Relaxed point defects in In3AsSe3 (R3m)

Each is one defect in a periodic cell, named by the atoms that it adds and removes. Nearby atoms may have rearranged, and its site needn't be the most stable one. Unless it was free, the lattice is the bulk crystal's, which may come from another functional.

One Se vacancy (As9In27Se26), relaxed in r2SCAN+rVV10:
62
Lattice="0 0 -10.042 12.4444 7.1848 0 0 -14.3695 0" pbc="T T T"
In 1.965 -10.714 -9.961
In 8.136 -7.499 -10.025
In 0.068 -7.298 -10.013
In 10.502 -3.595 -10.013
In 6.122 -3.479 -10.033
In 2.266 -3.297 -10.025
In 10.222 3.622 -10.033
As 8.26 0.021 -7.99
As 4.114 -7.179 -7.923
As 12.423 -7.158 -7.923
Se 8.25 -7.064 -7.421
Se 0 -7.001 -7.394
Se 6.373 -3.675 -7.405
Se 10.211 -3.685 -7.394
Se 1.947 -3.613 -7.421
Se 4.182 0.224 -7.355
Se 6.045 3.451 -7.355
Se 10.518 3.503 -7.405
Se 2.2 -10.85 -7.313
In 6.066 -8.365 -6.679
In 10.465 -8.317 -6.665
In 4.139 -4.904 -6.665
In 1.981 -1.071 -6.679
In 6.324 -1.132 -6.694
In 10.239 -1.122 -6.747
In 8.29 2.274 -6.694
In 2.181 -8.297 -6.603
In 12.424 -4.925 -6.603
As 0.024 -4.774 -4.621
As 8.294 -4.819 -4.621
As 4.07 -11.929 -4.471
Se 10.535 -1.292 -4.126
Se 6.345 -8.464 -4.042
Se 1.936 -8.418 -3.976
Se 12.406 -4.652 -3.976
Se 4.164 -4.557 -4.046
Se 2.207 -1.263 -4.042
Se 6.12 -1.301 -4.04
Se 8.335 2.535 -4.04
Se 10.177 5.858 -4.046
In 6.126 1.253 -3.52
In 10.205 -5.974 -3.293
In 1.98 -5.85 -3.293
In 6.326 -5.91 -3.324
In 8.358 -2.57 -3.333
In 10.553 1.231 -3.333
In 12.429 4.662 -3.324
In 2.137 -13.132 -3.196
In 4.145 -9.654 -3.196
As 0.023 -9.593 -1.215
As 4.277 -2.085 -1.171
As 8.092 4.523 -1.171
Se 10.384 -6.164 -0.683
Se 6.023 -6.043 -0.714
Se 2.234 -5.911 -0.683
Se 8.347 -2.232 -0.727
Se 10.255 1.072 -0.727
Se 12.393 4.99 -0.714
Se 4.223 -9.515 -0.581
Se 2.055 1.101 -0.581
In 4.607 0.341 -0.005
In 6.156 3.024 -0.005
